Relaxed surfaces of Ni2GeSi (P21/m)

Miller indices refer to the conventional cell with roughly a = 5.2 Å, b = 3.4 Å, c = 5.7 Å, beta = 90.3°. A slab's termination, or an adsorbate's site, needn't be the most stable one. Unless it was free, the lattice is the bulk crystal's, which may come from another functional.

A (011) slab with H added as an adsorbate (Ge12HNi24Si12), relaxed in r2SCAN with the first 24 atoms held:
49
Lattice="5.2065 6.6446 0 -5.2218 6.6446 0 0 0 21.7695" pbc="T T F"
Ge -0.901 3.954 5.723
Ge -0.909 10.599 5.723
Si -1.677 7.281 6.027
Si 3.538 7.281 6.027
Ni 0.012 1.947 6.706
Ni -2.558 5.326 6.722
Ni 2.656 5.326 6.722
Ni 0.005 8.591 6.706
Ni -2.55 9.216 6.87
Ni 2.665 9.216 6.87
Ni -0.076 5.981 6.958
Ni -0.084 12.626 6.958
Ge 0.975 3.984 7.612
Si -3.585 7.276 7.622
Si 1.629 7.276 7.622
Ge 0.967 10.628 7.612
Ge -1.02 2.482 8.705
Si -1.622 5.79 8.714
Si 3.592 5.79 8.714
Ge -1.027 9.126 8.705
Ni 0.048 0.469 9.443
Ni 0.041 7.113 9.443
Ni -2.633 3.912 9.546
Ni 2.581 3.912 9.546
Ni -2.591 7.649 9.733
Ni 2.618 7.653 9.73
Ni -0.06 4.453 9.807
Ni -0.067 11.094 9.831
Si 1.598 5.776 10.54
Ge 1.013 2.445 10.555
Si -3.611 5.772 10.556
Ge 0.998 9.088 10.557
Si -1.613 4.3 11.655
Ge -0.973 7.556 11.656
Ge 4.248 7.59 11.657
Si -1.683 10.932 11.681
Ni 0.044 12.224 12.317
Ni 0.103 5.579 12.354
Ni -2.674 8.976 12.356
Ni 2.536 8.999 12.366
Ni -2.672 6.234 12.546
Ni 2.553 6.244 12.498
Ni 0.001 2.974 12.564
Ni -0.034 9.609 12.56
Si 1.65 10.922 13.209
Si 1.678 4.254 13.386
Ge -4.302 7.64 13.533
Ge 0.905 7.596 13.515
H 2.092 4.309 14.821

A (011) slab with H added as an adsorbate (Ge12HNi24Si12), relaxed in r2SCAN with the first 24 atoms held:
49
Lattice="5.2065 6.6446 0 -5.2218 6.6446 0 0 0 21.7695" pbc="T T F"
Ge -0.901 3.954 5.723
Ge -0.909 10.599 5.723
Si -1.677 7.281 6.027
Si 3.538 7.281 6.027
Ni 0.012 1.947 6.706
Ni -2.558 5.326 6.722
Ni 2.656 5.326 6.722
Ni 0.005 8.591 6.706
Ni -2.55 9.216 6.87
Ni 2.665 9.216 6.87
Ni -0.076 5.981 6.958
Ni -0.084 12.626 6.958
Ge 0.975 3.984 7.612
Si -3.585 7.276 7.622
Si 1.629 7.276 7.622
Ge 0.967 10.628 7.612
Ge -1.02 2.482 8.705
Si -1.622 5.79 8.714
Si 3.592 5.79 8.714
Ge -1.027 9.126 8.705
Ni 0.048 0.469 9.443
Ni 0.041 7.113 9.443
Ni -2.633 3.912 9.546
Ni 2.581 3.912 9.546
Ni 2.62 7.649 9.734
Ni -2.599 7.653 9.723
Ni -0.067 4.444 9.84
Ni -0.064 11.095 9.83
Si 1.609 5.765 10.545
Ge 1.011 9.092 10.542
Ge 1.016 2.438 10.573
Si -3.611 5.781 10.562
Si -1.669 10.937 11.647
Si -1.665 4.281 11.66
Ge -0.988 7.585 11.684
Ge 4.208 7.586 11.655
Ni 0.054 5.578 12.306
Ni 0.041 12.231 12.314
Ni -2.691 8.99 12.409
Ni 2.547 6.217 12.548
Ni 2.508 9 12.452
Ni -0.025 9.632 12.531
Ni -0.03 2.973 12.566
Ni -2.674 6.238 12.554
Si 1.65 4.283 13.249
Si 1.64 10.934 13.259
Ge -4.338 7.608 13.544
Ge 0.924 7.576 13.516
H 0.352 7.572 14.943

A (001) slab with H added as an adsorbate (Ge8HNi16Si8), relaxed in r2SCAN with the first 16 atoms held:
33
Lattice="3.3814 5.2142 0 -3.3814 5.2142 0 0 0 24.4127" pbc="T T F"
Ge -2.536 6.159 5.804
Ge 0.845 6.159 5.804
Ni -0.845 2.528 6.506
Ni -0.845 7.742 6.506
Ni -0.845 5.155 7.095
Ni 2.536 5.155 7.095
Si 0.845 3.579 7.577
Si 0.845 8.793 7.577
Si -0.845 1.63 8.574
Si -0.845 6.844 8.574
Ni -2.536 5.261 9.14
Ni 0.845 5.261 9.14
Ni 0.845 2.612 9.798
Ni 0.845 7.826 9.798
Ge -0.845 4.227 10.45
Ge 2.536 4.227 10.45
Ge -2.541 6.194 11.464
Ge 0.851 6.194 11.464
Ni -0.845 2.589 12.14
Ni -0.845 7.829 12.132
Ni -0.845 5.122 12.759
Ni 2.536 5.202 12.79
Si 0.837 3.581 13.347
Si 0.854 8.796 13.347
Si -0.845 6.813 14.242
Si -0.845 1.605 14.48
Ni -2.445 5.256 14.854
Ni 0.755 5.256 14.854
Ni 1.02 2.7 15.438
Ni 0.671 7.915 15.438
Ge -0.845 3.981 16.073
Ge 2.536 4.438 16.203
H 2.536 4.868 17.684

A (001) slab with H added as an adsorbate (Ge8HNi16Si8), relaxed in r2SCAN with the first 16 atoms held:
33
Lattice="3.3814 5.2142 0 -3.3814 5.2142 0 0 0 24.4127" pbc="T T F"
Ge -2.536 6.159 5.804
Ge 0.845 6.159 5.804
Ni -0.845 2.528 6.506
Ni -0.845 7.742 6.506
Ni -0.845 5.155 7.095
Ni 2.536 5.155 7.095
Si 0.845 3.579 7.577
Si 0.845 8.793 7.577
Si -0.845 1.63 8.574
Si -0.845 6.844 8.574
Ni -2.536 5.261 9.14
Ni 0.845 5.261 9.14
Ni 0.845 2.612 9.798
Ni 0.845 7.826 9.798
Ge -0.845 4.227 10.45
Ge 2.536 4.227 10.45
Ge -2.525 6.2 11.469
Ge 0.829 6.181 11.462
Ni -0.873 2.609 12.088
Ni -0.822 7.803 12.152
Ni 2.537 5.119 12.747
Ni -0.853 5.187 12.846
Si 0.841 3.549 13.347
Si 0.842 8.828 13.387
Si -0.906 1.645 14.172
Si -0.793 6.839 14.436
Ni 0.985 5.201 14.851
Ni -2.738 5.291 14.968
Ni 0.67 2.571 15.447
Ni 1.014 7.92 15.451
Ge -0.799 4.389 16.1
H 0.717 1.126 16.201
Ge 2.49 3.864 16.17
